Relaxed crystal structures

Mg3HfO5 (P63/mmc), relaxed in r2SCAN:
{"group": "P6_3/mmc", "cell": {"a": 6.513, "c": 6.61}, "sites": [["Mg", "6h", 0.816, 0.632, 0.25], ["Hf", "2c", "1/3", "2/3", 0.25], ["O", "4f", "1/3", "2/3", 0.5656], ["O", "6h", 0.1583, 0.3166, 0.25]]}

Mg3HfO5 (C2/m), relaxed in r2SCAN:
{"group": "C2/m", "cell": {"a": 5.411, "b": 15, "c": 5.341, "beta": 113.16}, "sites": [["Hf", "4g", 0, 0.1989, 0], ["Mg", "2a", 0, 0, 0], ["Mg", "2d", 0, 0.5, 0.5], ["Mg", "4g", 0, 0.4052, 0], ["Mg", "4h", 0, 0.1015, 0.5], ["O", "4i", 0.259, 0, 0.7452], ["O", "8j", 0.2286, 0.096, 0.2435], ["O", "8j", 0.246, 0.1938, 0.79]]}

Mg3HfO5 (Cmcm), relaxed in r2SCAN:
{"group": "Cmcm", "cell": {"a": 2.944, "b": 9.791, "c": 12.384}, "sites": [["Mg", "4a", 0, 0, 0], ["Mg", "8f", 0, 0.2635, 0.1029], ["Hf", "4c", 0, 0.5175, 0.25], ["O", "4c", 0, 0.1659, 0.25], ["O", "8f", 0, 0.3639, 0.5517], ["O", "8f", 0, 0.0854, 0.6494]]}

Mg3SnO5 (Cmcm), relaxed in r2SCAN:
{"group": "Cmcm", "cell": {"a": 2.915, "b": 9.827, "c": 12.675}, "sites": [["Mg", "4a", 0, 0, 0], ["Mg", "8f", 0, 0.2581, 0.1011], ["Sn", "4c", 0, 0.508, 0.25], ["O", "4c", 0, 0.1574, 0.25], ["O", "8f", 0, 0.3632, 0.5452], ["O", "8f", 0, 0.0894, 0.6497]]}

Mg3SnO5 (C2/m), relaxed in r2SCAN:
{"group": "C2/m", "cell": {"a": 5.321, "b": 14.995, "c": 5.3, "beta": 111.71}, "sites": [["Sn", "4g", 0, 0.1992, 0], ["Mg", "2a", 0, 0, 0], ["Mg", "2d", 0, 0.5, 0.5], ["Mg", "4g", 0, 0.4051, 0], ["Mg", "4h", 0, 0.1023, 0.5], ["O", "4i", 0.259, 0, 0.7438], ["O", "8j", 0.2295, 0.0959, 0.2406], ["O", "8j", 0.2475, 0.1949, 0.788]]}

Mg3HfO5 (P21/c), relaxed in r2SCAN:
{"group": "P2_1/c", "cell": {"a": 24.577, "b": 5.915, "c": 5.221, "beta": 91.05}, "sites": [["Hf", "4e", 0.0528, 0.0835, 0.8579], ["Hf", "4e", 0.15, 0.5803, 0.8656], ["O", "4e", 0.0071, 0.1505, 0.1836], ["O", "4e", 0.0964, 0.137, 0.5302], ["O", "4e", 0.1072, 0.6355, 0.5296], ["O", "4e", 0.2013, 0.6451, 0.1901], ["O", "4e", 0.2088, 0.1149, 0.2355], ["Mg", "4e", 0.2524, 0.1317, 0.5669], ["Mg", "4e", 0.2541, 0.6221, 0.5491], ["O", "4e", 0.3023, 0.1233, 0.8945], ["O", "4e", 0.3031, 0.6269, 0.8965], ["Mg", "4e", 0.3519, 0.1239, 0.2357], ["Mg", "4e", 0.3522, 0.6258, 0.2328], ["O", "4e", 0.4012, 0.1255, 0.573], ["O", "4e", 0.4015, 0.6245, 0.5727], ["Mg", "4e", 0.4506, 0.125, 0.9116], ["Mg", "4e", 0.4507, 0.625, 0.9112], ["O", "4e", 0.5, 0.125, 0.2503]]}

Mg3HfO5 (Pmma), relaxed in r2SCAN:
{"group": "Pmma", "cell": {"a": 4.099, "b": 4.13, "c": 46.194}, "sites": [["Hf", "2e", 0.25, 0, 0.0277], ["Hf", "2f", 0.25, 0.5, 0.0826], ["Hf", "2f", 0.25, 0.5, 0.8621], ["Hf", "2e", 0.25, 0, 0.8084], ["O", "2e", 0.25, 0, 0.982], ["O", "2e", 0.25, 0, 0.0732], ["O", "2f", 0.25, 0.5, 0.0371], ["O", "2f", 0.25, 0.5, 0.1282], ["O", "2f", 0.25, 0.5, 0.9076], ["O", "2f", 0.25, 0.5, 0.816], ["O", "2e", 0.25, 0, 0.8532], ["O", "2e", 0.25, 0, 0.199], ["Mg", "2e", 0.25, 0, 0.2427], ["Mg", "2f", 0.25, 0.5, 0.7532], ["O", "2e", 0.25, 0, 0.7595], ["O", "2f", 0.25, 0.5, 0.2482], ["Mg", "2f", 0.25, 0.5, 0.2918], ["Mg", "2e", 0.25, 0, 0.7069], ["O", "2e", 0.25, 0, 0.2923], ["O", "2f", 0.25, 0.5, 0.7078], ["Mg", "2e", 0.25, 0, 0.3384], ["Mg", "2f", 0.25, 0.5, 0.6614], ["O", "2f", 0.25, 0.5, 0.3386], ["O", "2e", 0.25, 0, 0.6615], ["Mg", "2f", 0.25, 0.5, 0.3846], ["Mg", "2e", 0.25, 0, 0.6153], ["O", "2e", 0.25, 0, 0.3847], ["O", "2f", 0.25, 0.5, 0.6153], ["Mg", "2e", 0.25, 0, 0.4308], ["Mg", "2f", 0.25, 0.5, 0.5692], ["O", "2f", 0.25, 0.5, 0.4308], ["O", "2e", 0.25, 0, 0.5692], ["Mg", "2f", 0.25, 0.5, 0.4769], ["Mg", "2e", 0.25, 0, 0.5231], ["O", "2e", 0.25, 0, 0.4769], ["O", "2f", 0.25, 0.5, 0.5231]]}

Mg3HfO5 (Pmn21), relaxed in r2SCAN:
{"group": "Pmn2_1", "cell": {"a": 3.084, "b": 48.465, "c": 5.068}, "sites": [["Hf", "2a", 0, 0.8767, 0.0009], ["Hf", "2a", 0, 0.9753, 0], ["Hf", "2a", 0, 0.074, 0.0008], ["Hf", "2a", 0, 0.1721, 0.0092], ["O", "2a", 0, 0.8031, 0.3235], ["O", "2a", 0, 0.9054, 0.3118], ["O", "2a", 0, 0.0043, 0.3108], ["O", "2a", 0, 0.1027, 0.3117], ["O", "2a", 0, 0.2023, 0.2764], ["O", "2a", 0, 0.849, 0.6764], ["O", "2a", 0, 0.9465, 0.6873], ["O", "2a", 0, 0.0451, 0.6879], ["O", "2a", 0, 0.1447, 0.6749], ["Mg", "2a", 0, 0.2224, 0.6198], ["Mg", "2a", 0, 0.7746, 0.6336], ["O", "2a", 0, 0.2491, 0.9535], ["O", "2a", 0, 0.7512, 0.9635], ["Mg", "2a", 0, 0.2741, 0.2913], ["Mg", "2a", 0, 0.7262, 0.2886], ["O", "2a", 0, 0.2991, 0.6202], ["O", "2a", 0, 0.7012, 0.6213], ["Mg", "2a", 0, 0.3239, 0.9518], ["Mg", "2a", 0, 0.6761, 0.952], ["O", "2a", 0, 0.3489, 0.2825], ["O", "2a", 0, 0.6511, 0.283], ["Mg", "2a", 0, 0.3738, 0.6139], ["Mg", "2a", 0, 0.6261, 0.6138], ["O", "2a", 0, 0.3988, 0.9448], ["O", "2a", 0, 0.6012, 0.9448], ["Mg", "2a", 0, 0.4238, 0.2759], ["Mg", "2a", 0, 0.5762, 0.2759], ["O", "2a", 0, 0.4488, 0.6067], ["O", "2a", 0, 0.5512, 0.6068], ["Mg", "2a", 0, 0.4737, 0.9383], ["Mg", "2a", 0, 0.5263, 0.9383], ["O", "2a", 0, 0.5, 0.2693]]}

Mg3HfO5 (Pc), relaxed in r2SCAN:
{"group": "Pc", "cell": {"a": 24.485, "b": 5.918, "c": 5.179, "beta": 89.76}, "sites": [["Hf", "2a", 0.058, 0.1775, 0.25], ["Hf", "2a", 0.1558, 0.674, 0.2502], ["Hf", "2a", 0.2547, 0.1729, 0.2473], ["Hf", "2a", 0.3526, 0.6745, 0.2434], ["O", "2a", 0.0044, 0.1036, 0.5555], ["O", "2a", 0.9987, 0.6382, 0.598], ["O", "2a", 0.1009, 0.1105, 0.9114], ["O", "2a", 0.1105, 0.6052, 0.9227], ["O", "2a", 0.2004, 0.6105, 0.5814], ["O", "2a", 0.2097, 0.11, 0.58], ["O", "2a", 0.2995, 0.1075, 0.9168], ["O", "2a", 0.3092, 0.6115, 0.9094], ["O", "2a", 0.4041, 0.605, 0.5595], ["O", "2a", 0.4117, 0.1345, 0.6014], ["Mg", "2a", 0.456, 0.1183, 0.9284], ["Mg", "2a", 0.457, 0.6277, 0.9105], ["O", "2a", 0.5058, 0.1267, 0.2508], ["O", "2a", 0.5064, 0.6233, 0.2525], ["Mg", "2a", 0.5556, 0.1263, 0.5858], ["Mg", "2a", 0.5559, 0.6241, 0.5834], ["O", "2a", 0.605, 0.1245, 0.9175], ["O", "2a", 0.6054, 0.6254, 0.9172], ["Mg", "2a", 0.6548, 0.1249, 0.2504], ["Mg", "2a", 0.6549, 0.6251, 0.2501], ["O", "2a", 0.7044, 0.1249, 0.5832], ["O", "2a", 0.7043, 0.6251, 0.5828], ["Mg", "2a", 0.7541, 0.1253, 0.9166], ["Mg", "2a", 0.754, 0.6248, 0.9152], ["O", "2a", 0.8036, 0.1255, 0.2485], ["O", "2a", 0.8033, 0.6242, 0.2489], ["Mg", "2a", 0.8522, 0.1287, 0.5826], ["Mg", "2a", 0.8541, 0.6207, 0.5803], ["O", "2a", 0.902, 0.1254, 0.9106], ["O", "2a", 0.9032, 0.6265, 0.9183], ["Mg", "2a", 0.9462, 0.1231, 0.2434], ["Mg", "2a", 0.9596, 0.6293, 0.2488]]}

Mg3HfO5 (P-1), relaxed in r2SCAN:
{"group": "P-1", "cell": {"a": 24.347, "b": 5.957, "c": 5.181, "alpha": 89.58, "beta": 89.91, "gamma": 90.72}, "sites": [["Hf", "2i", -0.0005, 0.1701, 0.2408], ["Hf", "2i", 0.0917, 0.6655, 0.2574], ["Hf", "2i", 0.1056, 0.3253, 0.741], ["Hf", "2i", 0.196, 0.124, 0.243], ["O", "2i", 0.0466, 0.1092, 0.9183], ["O", "2i", 0.0433, 0.8898, 0.4178], ["O", "2i", 0.0548, 0.606, 0.9098], ["O", "2i", 0.054, 0.3805, 0.4182], ["O", "2i", 0.1471, 0.5941, 0.5509], ["O", "2i", 0.1484, 0.3751, 0.0834], ["O", "2i", 0.1534, 0.0963, 0.5868], ["O", "2i", 0.1558, 0.8448, 0.0967], ["Mg", "2i", 0.1958, 0.8286, 0.7497], ["Mg", "2i", 0.2078, 0.6066, 0.2405], ["O", "2i", 0.2512, 0.098, 0.9389], ["O", "2i", 0.2545, 0.6244, 0.9238], ["O", "2i", 0.2521, 0.3552, 0.3931], ["O", "2i", 0.2485, 0.8649, 0.4246], ["Mg", "2i", 0.2989, 0.1146, 0.5941], ["Mg", "2i", 0.2995, 0.6103, 0.5942], ["Mg", "2i", 0.3014, 0.366, 0.0735], ["Mg", "2i", 0.3031, 0.8631, 0.0839], ["O", "2i", 0.3508, 0.1158, 0.2521], ["O", "2i", 0.3507, 0.6169, 0.2547], ["O", "2i", 0.3499, 0.3647, 0.7499], ["O", "2i", 0.351, 0.868, 0.7498], ["Mg", "2i", 0.4008, 0.1189, 0.9174], ["Mg", "2i", 0.4008, 0.62, 0.9176], ["Mg", "2i", 0.3999, 0.3685, 0.4171], ["Mg", "2i", 0.4002, 0.8697, 0.4191], ["O", "2i", 0.4503, 0.1226, 0.584], ["O", "2i", 0.4502, 0.6217, 0.5846], ["O", "2i", 0.45, 0.3723, 0.0832], ["O", "2i", 0.4503, 0.872, 0.0838], ["Mg", "2i", 0.4999, 0.125, 0.2503], ["Mg", "2i", 0.4999, 0.6249, 0.2507]]}

Mg3HfO5 (Pc), relaxed in r2SCAN:
{"group": "Pc", "cell": {"a": 12.347, "b": 5.947, "c": 5.179, "beta": 89.65}, "sites": [["Hf", "2a", 0.115, 0.1753, 0.25], ["Hf", "2a", 0.3067, 0.6738, 0.2472], ["O", "2a", 0.0086, 0.1035, 0.5579], ["O", "2a", 0.9974, 0.6391, 0.6001], ["O", "2a", 0.2001, 0.1091, 0.913], ["O", "2a", 0.22, 0.6081, 0.9162], ["O", "2a", 0.4086, 0.6049, 0.5634], ["O", "2a", 0.4236, 0.135, 0.6045], ["Mg", "2a", 0.5115, 0.1182, 0.9318], ["Mg", "2a", 0.5135, 0.6273, 0.9124], ["O", "2a", 0.61, 0.1272, 0.2529], ["O", "2a", 0.611, 0.6224, 0.2549], ["Mg", "2a", 0.7071, 0.1302, 0.5885], ["Mg", "2a", 0.7114, 0.6197, 0.5834], ["O", "2a", 0.8053, 0.1247, 0.9148], ["O", "2a", 0.8086, 0.627, 0.9222], ["Mg", "2a", 0.8933, 0.123, 0.2467], ["Mg", "2a", 0.9207, 0.629, 0.2506]]}
